Relaxed surfaces of Bi5Se8 (F-43m)

Miller indices refer to the conventional cell with roughly a = 12.2 Å. A slab's termination, or an adsorbate's site, needn't be the most stable one. Unless it was free, the lattice is the bulk crystal's, which may come from another functional.

A (100) slab with H added as an adsorbate (Bi10HSe16), relaxed in RPBE with the first 13 atoms held:
27
Lattice="8.7363 0 0 0 8.7363 0 0 0 23.8506" pbc="T T F"
Se 2.287 0 5.99
Se 6.449 0 5.99
Se 2.335 4.368 6.154
Se 6.402 4.368 6.154
Bi 4.368 2.253 6.301
Bi 4.368 6.483 6.301
Bi 0 0 7.532
Se 4.368 2.295 9.034
Bi 2.268 4.368 8.983
Bi 6.468 4.368 8.983
Se 4.368 6.441 9.034
Se 0 2.286 9.193
Se 0 6.451 9.193
Se 2.023 4.429 12.129
Se 6.713 4.429 12.129
Bi 0 6.581 12.256
Se 2.109 0.025 12.444
Se 6.627 0.025 12.444
Bi 0 2.068 12.428
Bi 4.368 4.541 13.763
Se 0 6.535 15.186
Bi 1.987 8.578 15.157
Bi 6.749 8.578 15.157
Se 0 1.985 15.273
Se 4.368 2.024 15.341
Se 4.368 6.669 15.449
H 4.368 2.601 16.708

A (100) slab with H added as an adsorbate (Bi10HSe16), relaxed in RPBE with the first 13 atoms held:
27
Lattice="8.7363 0 0 0 8.7363 0 0 0 23.8506" pbc="T T F"
Se 2.287 0 5.99
Se 6.449 0 5.99
Se 2.335 4.368 6.154
Se 6.402 4.368 6.154
Bi 4.368 2.253 6.301
Bi 4.368 6.483 6.301
Bi 0 0 7.532
Se 4.368 2.295 9.034
Bi 2.268 4.368 8.983
Bi 6.468 4.368 8.983
Se 4.368 6.441 9.034
Se 0 2.286 9.193
Se 0 6.451 9.193
Se 2.022 4.435 12.134
Se 6.714 4.435 12.134
Bi 0 6.588 12.247
Se 2.103 0.033 12.415
Se 6.634 0.033 12.415
Bi 0 2.095 12.395
Bi 4.368 4.651 13.765
H 4.368 1.585 13.932
Bi 1.981 8.642 15.133
Bi 6.755 8.642 15.133
Se 0 2.046 15.244
Se 0 6.606 15.192
Se 4.368 2.159 15.306
Se 4.368 6.741 15.504

A (100) slab with OH added as an adsorbate (Bi10HOSe16), relaxed in RPBE with the first 13 atoms held:
28
Lattice="8.7363 0 0 0 8.7363 0 0 0 23.8506" pbc="T T F"
Se 2.287 0 5.99
Se 6.449 0 5.99
Se 2.335 4.368 6.154
Se 6.402 4.368 6.154
Bi 4.368 2.253 6.301
Bi 4.368 6.483 6.301
Bi 0 0 7.532
Se 4.368 2.295 9.034
Bi 2.268 4.368 8.983
Bi 6.468 4.368 8.983
Se 4.368 6.441 9.034
Se 0 2.286 9.193
Se 0 6.451 9.193
Se 6.467 0.076 11.83
Se 6.428 4.498 12.087
Se 1.783 4.431 12.222
Bi 8.409 6.576 12.157
Bi 8.384 2.249 12.283
Se 1.811 0.127 12.851
Bi 5.46 7.985 14.261
Bi 3.483 4.121 14.385
Se 7.793 6.713 15.122
Se 8.012 2.196 15.245
Bi 1.139 8.544 15.409
O 2.233 2.785 15.568
Se 5.776 1.581 15.7
Se 3.1 6.292 15.931
H 1.933 3.297 16.341

A (100) slab with OH added as an adsorbate (Bi10HOSe16), relaxed in RPBE with the first 13 atoms held:
28
Lattice="8.7363 0 0 0 8.7363 0 0 0 23.8506" pbc="T T F"
Se 2.287 0 5.99
Se 6.449 0 5.99
Se 2.335 4.368 6.154
Se 6.402 4.368 6.154
Bi 4.368 2.253 6.301
Bi 4.368 6.483 6.301
Bi 0 0 7.532
Se 4.368 2.295 9.034
Bi 2.268 4.368 8.983
Bi 6.468 4.368 8.983
Se 4.368 6.441 9.034
Se 0 2.286 9.193
Se 0 6.451 9.193
Se 6.635 4.345 12.099
Se 1.941 4.371 12.121
Bi 8.709 2.191 12.218
Bi 8.523 6.489 12.274
Se 6.535 0.007 12.373
Se 2.036 0.013 12.488
Bi 4.123 4.486 14.094
Bi 6.654 0.157 15.054
Bi 2.047 0.354 15.133
Se 0.043 2.235 15.196
Se 8.246 6.418 15.3
O 2.952 5.722 15.476
Se 4.183 2.098 15.593
Se 5.922 6.124 15.844
H 2.382 5.156 16.027
